Relaxed crystal structures

ClF3 (Pnma), relaxed in r2SCAN+rVV10:
{"group": "Pnma", "cell": {"a": 8.47, "b": 6.02, "c": 4.337}, "sites": [["Cl", "4c", 0.16, 0.25, 0.389], ["F", "4c", 0.0432, 0.25, 0.0955], ["F", "8d", 0.1525, 0.5376, 0.3717]]}

(ClF2)(PF6) (C2/c), relaxed in r2SCAN+rVV10:
{"group": "C2/c", "cell": {"a": 7.874, "b": 7.503, "c": 9.555, "beta": 113.46}, "sites": [["P", "4a", 0, 0, 0], ["Cl", "4e", 0, 0.3432, 0.25], ["F", "8f", 0.1175, 0.149, 0.1316], ["F", "8f", 0.0682, 0.4849, 0.1611], ["F", "8f", 0.9261, 0.1547, 0.8759], ["F", "8f", 0.823, 0.0264, 1.0407]]}

(ClO2)PF6 (C2/c), relaxed in r2SCAN+rVV10:
{"group": "C2/c", "cell": {"a": 7.303, "b": 7.484, "c": 10.145, "beta": 114.98}, "sites": [["P", "4a", 0, 0, 0], ["Cl", "4e", 0, 0.3833, 0.25], ["F", "8f", 0.1619, 0.1466, 0.0974], ["O", "8f", 0.0205, 0.4795, 0.1374], ["F", "8f", 0.8725, 0.1558, 0.884], ["F", "8f", 0.8685, 0.036, 0.0903]]}

SbClF6 (C2/m), relaxed in r2SCAN+rVV10:
{"group": "C2/m", "cell": {"a": 5.108, "b": 8.239, "c": 6.09, "beta": 104.89}, "sites": [["Sb", "2a", 0, 0, 0], ["Cl", "2d", 0, 0.5, 0.5], ["F", "4i", 0.39, 0, 0.1764], ["F", "8j", 0.08, 0.1584, 0.8089]]}

(ClF4)(BF4) (Amm2), relaxed in r2SCAN+rVV10:
{"group": "Amm2", "cell": {"a": 5.596, "b": 6.794, "c": 6.222}, "sites": [["Cl", "2a", 0, 0, 0], ["B", "2b", 0.5, 0, 0.6114], ["F", "4c", 0.2094, 0, 0.1672], ["F", "4d", 0, 0.2433, 0.0103], ["F", "4c", 0.293, 0, 0.7466], ["F", "4e", 0.5, 0.168, 0.4884]]}

Be2ClF7 (Ama2), relaxed in r2SCAN+rVV10:
{"group": "Ama2", "cell": {"a": 13.506, "b": 8.643, "c": 4.645}, "sites": [["Be", "8c", 0.0365, 0.3317, 0], ["Cl", "4b", 0.25, 0.1592, -0.091], ["F", "8c", 0.1442, 0.3278, -0.1103], ["F", "4a", 0, 0, 0.4775], ["F", "8c", -0.0313, 0.2258, 0.8153], ["F", "8c", 0.1622, 0.0281, -0.0816]]}

CClF3 (R3m), relaxed in r2SCAN+rVV10:
{"group": "R3m", "cell": {"a": 7.034, "c": 5.517}, "sites": [["C", "3a", 0, 0, 0], ["Cl", "3a", 0, 0, 0.3189], ["F", "9b", 0.8978, 0.1022, 0.916]]}

SiClF3 (R3m), relaxed in r2SCAN+rVV10:
{"group": "R3m", "cell": {"a": 6.695, "c": 6.97}, "sites": [["Si", "3a", 0, 0, 0], ["Cl", "3a", 0, 0, 0.2863], ["F", "9b", 0.8736, 0.1264, 0.921]]}

(ClF2)(BF4) (Amm2), relaxed in r2SCAN+rVV10:
{"group": "Amm2", "cell": {"a": 5.112, "b": 6.435, "c": 6.485}, "sites": [["Cl", "2a", 0, 0, 0], ["B", "2b", 0.5, 0, 0.605], ["F", "4c", 0.2292, 0, 0.1649], ["F", "4c", 0.2718, 0, 0.7331], ["F", "4e", 0.5, 0.1772, 0.487]]}

(ClF2)(AsF6) (C2/c), relaxed in r2SCAN+rVV10:
{"group": "C2/c", "cell": {"a": 8.064, "b": 7.701, "c": 9.718, "beta": 113.72}, "sites": [["As", "4a", 0, 0, 0], ["Cl", "4e", 0, 0.3474, 0.25], ["F", "8f", 0.1178, 0.1572, 0.1399], ["F", "8f", 0.071, 0.4858, 0.1658], ["F", "8f", 0.9217, 0.1616, 0.8675], ["F", "8f", 0.81, 0.0249, 0.0383]]}

(ClF2)(PF6) (P-1), relaxed in r2SCAN+rVV10:
{"group": "P-1", "cell": {"a": 5.079, "b": 5.133, "c": 9.745, "alpha": 93.02, "beta": 91.43, "gamma": 88.25}, "sites": [["P", "1a", 0, 0, 0], ["P", "1b", 0, 0, 0.5], ["Cl", "2i", 0.3641, 0.6436, 0.2464], ["F", "2i", 0.5867, 0.5608, 0.1399], ["F", "2i", 0.5325, 0.5705, 0.3783], ["F", "2i", 0.2404, 0.1479, 0.0754], ["F", "2i", 0.1555, 0.1712, 0.3984], ["F", "2i", 0.1154, 0.7175, 0.0572], ["F", "2i", 0.8304, 0.0483, 0.1348], ["F", "2i", 0.0377, 0.7377, 0.3921], ["F", "2i", 0.7297, 0.0735, 0.4233]]}

(ClF2)(PF6) (Pcca), relaxed in r2SCAN+rVV10:
{"group": "Pcca", "cell": {"a": 9.333, "b": 5.338, "c": 10.061}, "sites": [["P", "4c", 0, 0.3805, 0.25], ["Cl", "4d", 0.25, 0, 0.4641], ["F", "8f", 0.1092, 0.1503, 0.3008], ["F", "8f", 0.1088, 0.5847, 0.3037], ["F", "8f", 0.9209, 0.3668, 0.3908], ["F", "8f", 0.1477, 0.1326, 0.5679]]}

Be2ClF7 (Cc), relaxed in r2SCAN+rVV10:
{"group": "Cc", "cell": {"a": 4.637, "b": 8.558, "c": 13.16, "beta": 106.1}, "sites": [["Be", "4a", 0.009, 0.3193, 0.036], ["Be", "4a", 0.9444, 0.3445, 0.4559], ["Cl", "4a", 0.8967, 0.1582, 0.2465], ["F", "4a", 1.0025, 0.3302, 0.1517], ["F", "4a", 0.7637, 0.3185, 0.3396], ["F", "4a", -0.0745, 0.4814, -0.0164], ["F", "4a", 0.7773, 0.1996, 0.9718], ["F", "4a", 0.3221, 0.2628, 0.0298], ["F", "4a", 1.0032, 0.0286, 0.1723], ["F", "4a", 0.8101, 0.0254, 0.3221]]}

Be2ClF7 (Cc), relaxed in r2SCAN+rVV10:
{"group": "Cc", "cell": {"a": 14.483, "b": 7.592, "c": 4.918, "beta": 103.33}, "sites": [["Be", "4a", 0.056, 0.1122, 0.104], ["Be", "4a", 0.9277, 0.4032, 0.0294], ["Cl", "4a", 0.2288, 0.2638, 0.5905], ["F", "4a", -0.0394, 0.2088, 0.0818], ["F", "4a", 0.0627, 0.044, 0.8106], ["F", "4a", 0.9667, 0.4816, 0.7895], ["F", "4a", 0.1384, 0.2421, 0.2046], ["F", "4a", 0.8185, 0.4066, -0.0454], ["F", "4a", 0.152, 0.3948, 0.6832], ["F", "4a", 0.3052, 0.2858, 0.8931]]}
